Relaxed surfaces of LaPd5Al2 (I4/mmm)

Miller indices refer to the conventional cell with roughly a = 4.2 Å, c = 14.9 Å. A slab's termination, or an adsorbate's site, needn't be the most stable one. Unless it was free, the lattice is the bulk crystal's, which may come from another functional.

A (001) slab (2 Al, 1 La and 5 Pd atoms), relaxed in RPBE with the first 4 atoms held:
8
Lattice="4.2548 0 0 0 4.2548 0 0 0 21.0196" pbc="T T F"
Pd 2.127 0 6.644
Pd 0 2.127 6.644
Al 2.127 2.127 8.064
Al 0 0 8.17
Pd 2.127 0 9.698
Pd 0 2.127 9.698
Pd 0 0 11.674
La 2.127 2.127 12.077

A (001) slab (2 Al, 1 La and 5 Pd atoms), relaxed in RPBE with the first 4 atoms held:
8
Lattice="4.2548 0 0 0 4.2548 0 0 0 21.0196" pbc="T T F"
La 2.127 2.127 6.46
Pd 0 0 6.87
Pd 2.127 0 8.855
Pd 0 2.127 8.855
Al 0 0 10.426
Al 2.127 2.127 10.447
Pd 2.127 0 11.897
Pd 0 2.127 11.897

A (001) slab with H added as an adsorbate (4 Al, 1 H, 2 La and 10 Pd atoms), relaxed in RPBE with the first 8 atoms held:
17
Lattice="4.2548 4.2548 0 -4.2548 4.2548 0 0 0 21.0196" pbc="T T F"
Pd 0 2.127 6.644
Pd -2.127 4.255 6.644
Pd 2.127 4.255 6.644
Pd 0 6.382 6.644
Al -2.127 2.127 8.064
Al 2.127 2.127 8.064
Al 0 0 8.17
Al 0 4.255 8.17
Pd 0 2.119 9.701
Pd -2.135 4.254 9.701
Pd 2.135 4.254 9.701
Pd 0 6.389 9.702
Pd 0 4.251 11.684
Pd 0 8.501 11.692
La -2.124 2.127 12.057
La 2.124 2.127 12.057
H 0 0.034 13.339

A (001) slab with H added as an adsorbate (4 Al, 1 H, 2 La and 10 Pd atoms), relaxed in RPBE with the first 8 atoms held:
17
Lattice="4.2548 4.2548 0 -4.2548 4.2548 0 0 0 21.0196" pbc="T T F"
La -2.127 2.127 6.46
La 2.127 2.127 6.46
Pd 0 0 6.87
Pd 0 4.255 6.87
Pd 0 2.127 8.855
Pd -2.127 4.255 8.855
Pd 2.127 4.255 8.855
Pd 0 6.382 8.855
Al -2.134 2.134 10.411
Al 0.008 4.247 10.426
Al -4.252 4.252 10.395
Al 2.114 2.141 10.464
Pd -0.057 2.092 11.935
Pd -2.125 4.253 11.879
Pd 2.163 4.312 11.935
Pd 0.002 6.38 11.879
H -1.122 1.122 12.995
